Relaxed surfaces of LaMnVB6 (Imm2)

Miller indices refer to the conventional cell with roughly a = 3.1 Å, b = 6.6 Å, c = 8.4 Å. A slab's termination, or an adsorbate's site, needn't be the most stable one. Unless it was free, the lattice is the bulk crystal's, which may come from another functional.

A (121) slab (30 B, 5 La, 5 Mn and 5 V atoms, net moment 12.5 μB), relaxed in r2SCAN with the first 17 atoms held:
45
Lattice="5.5969 0 0 -0.2257 7.1536 0 0 0 25.5479" pbc="T T F"
B 1.058 4.946 10.927
V -0.078 6.89 10.909
B 4.102 1.27 11.071
B 0.15 1.984 11.068
B 1.242 1.164 12.266
B 2.866 1.874 12.258
Mn 1.207 3.381 12.438
B 0.103 5.339 12.421
La 2.934 6.177 12.778
V 4.855 1.795 13.128
B 0.17 7.004 13.146
B 3.213 3.328 13.29
B 4.858 4.042 13.287
B 0.353 3.223 14.484
B 1.977 3.933 14.476
B 5.037 0.244 14.64
Mn 0.318 5.439 14.656
B 2.773 4.296 7.986
B 4.309 4.938 7.996
La 4.807 1.967 8.115
Mn 2.736 6.428 8.111
B 1.99 1.23 8.159
B 1.955 2.903 8.595
V 0.784 4.89 8.743
B 0.837 7.078 8.831
B 4.758 6.362 8.857
B 1.896 6.279 10.091
B 3.537 7.004 10.055
B 0.979 3.269 10.156
Mn 2.086 1.323 10.253
La 3.843 4.058 10.595
La 2.249 1.133 14.98
V 3.975 3.845 15.334
B 5.106 1.912 15.393
B 2.318 5.355 15.497
B 3.981 6.09 15.468
B 5.061 5.275 16.702
B 1.095 5.994 16.699
Mn 5.293 0.315 16.872
B 4.142 2.284 16.946
La 1.299 3.23 17.445
V 3.137 5.889 17.428
B 4.123 3.949 17.471
B 1.807 0.236 17.558
B 3.321 0.899 17.574

A (110) slab (48 B, 8 La, 8 Mn and 8 V atoms, net moment 18.7 μB), relaxed in r2SCAN:
72
Lattice="7.4316 0 0 0 8.371 0 0 0 27.0642" pbc="T T F"
La 0.129 8.367 7.735
B 0.744 4.219 8.398
B 4.559 8.355 8.371
B 1.242 2.601 8.591
B 1.244 5.809 8.6
B 5.146 1.517 8.656
B 5.16 6.845 8.692
Mn 3.011 1.279 9.226
V 6.717 2.887 9.312
Mn 6.728 5.478 9.331
V 3.041 7.068 9.287
B 0.936 1.649 9.995
B 4.682 2.485 10.02
B 4.712 5.859 10.017
B 0.928 6.721 10.02
B 1.542 0.006 10.254
B 5.293 4.198 10.305
La 2.475 4.186 10.513
La 6.162 0.002 10.755
B 3.184 0.012 11.071
B 6.918 4.2 11.096
B 3.774 1.658 11.349
B 3.782 6.699 11.35
B 0.072 2.517 11.357
B 0.07 5.848 11.367
Mn 1.703 1.281 12.095
V 5.414 2.874 12.109
Mn 5.421 5.465 12.113
V 1.714 7.06 12.1
B 7.061 1.662 12.877
B 3.321 2.523 12.859
B 3.339 5.839 12.868
B 7.047 6.712 12.887
B 3.925 4.194 13.144
B 0.219 0.009 13.155
La 1.056 4.187 13.5
La 4.736 0.001 13.564
B 1.867 0.008 13.92
B 5.573 4.195 13.909
B 2.453 1.653 14.196
B 6.176 2.526 14.177
B 6.163 5.847 14.187
B 2.472 6.709 14.205
Mn 0.371 1.28 14.951
V 4.078 2.874 14.964
Mn 4.089 5.467 14.969
V 0.378 7.06 14.956
B 5.723 1.663 15.698
B 2.01 2.513 15.715
B 2.018 5.844 15.716
B 5.72 6.703 15.708
B 6.305 0.015 15.969
B 2.608 4.198 15.993
La 7.062 4.188 16.309
La 3.317 0 16.552
B 0.499 0.013 16.759
B 4.25 4.191 16.81
B 1.08 1.674 17.047
B 4.865 2.535 17.044
B 1.111 6.67 17.045
B 4.856 5.835 17.07
Mn 6.496 1.293 17.734
V 2.751 2.882 17.777
Mn 2.781 5.464 17.838
V 6.507 7.073 17.752
B 0.632 2.66 18.372
B 0.646 5.703 18.408
B 4.548 1.624 18.464
B 4.551 6.787 18.473
B 5.048 0.034 18.666
B 1.233 4.17 18.693
La 5.663 4.181 19.329

A (011) slab (12 B, 2 La, 2 Mn and 2 V atoms, net moment 5.2 μB), relaxed in r2SCAN with the first 8 atoms held:
18
Lattice="3.1543 0 0 1.5771 5.3701 0 0 0 24.6821" pbc="T T F"
B 1.577 4.723 10.89
La 3.154 2.305 11.246
B 3.154 5.255 11.618
Mn 1.577 4.568 13.065
B 1.577 0.762 13.158
B 1.577 2.477 13.683
B 3.154 3.302 14.047
B 3.154 4.995 14.573
Mn 3.154 3.457 7.794
B 1.577 4.961 8.02
B 3.154 1.314 8.393
B 1.577 2.124 8.702
B 1.577 3.826 9.335
V 1.577 0.067 9.417
V 3.154 1.215 14.687
B 1.577 0.583 16.22
La 1.577 3.513 16.395
B 3.154 1 16.717

A (112) slab (30 B, 5 La, 5 Mn and 5 V atoms, net moment 12.3 μB), relaxed in r2SCAN with the first 15 atoms held:
45
Lattice="5.5969 0 0 2.4408 6.7281 0 0 0 27.0116" pbc="T T F"
La 2.67 5.689 11.658
B 4.797 1.674 11.973
B 2.06 2.871 12.043
Mn 5.651 3.722 12.114
B 5.436 5.92 12.538
B 3.951 0.613 13.145
V 3.703 2.808 13.583
B 1.713 3.681 13.631
B 4.594 4.874 13.696
La 1.118 0.856 14.017
B 5.686 3.57 14.332
B 2.949 4.767 14.402
Mn 6.54 5.618 14.473
B 3.884 1.087 14.897
B 4.839 2.508 15.504
B 3.702 2.263 8.19
B 4.404 3.642 8.553
B 2.887 1.03 8.898
La 1.619 3.689 9.042
V 4.367 5.799 8.964
B 8.001 6.669 9.141
B 6.36 6.499 9.536
B 1.162 0.976 9.731
Mn 4.743 1.815 9.825
B 4.518 4.056 10.23
B 5.496 5.457 10.787
V 2.84 0.936 11.21
B 0.834 1.83 11.268
B 3.707 2.991 11.361
V 4.594 4.702 15.943
B 2.61 5.564 16.014
B 3.047 0.044 16.054
La 2.019 2.791 16.353
B 6.594 5.461 16.697
Mn 4.998 0.791 16.786
B 3.838 6.635 16.768
B 4.775 3.001 17.257
B 5.71 4.4 17.858
V 5.54 6.583 18.234
B 1.075 0.711 18.376
B 3.915 1.893 18.55
B 5.011 0.642 18.934
B 2.273 1.797 18.895
La 2.906 4.781 18.876
Mn 5.909 2.598 19.031
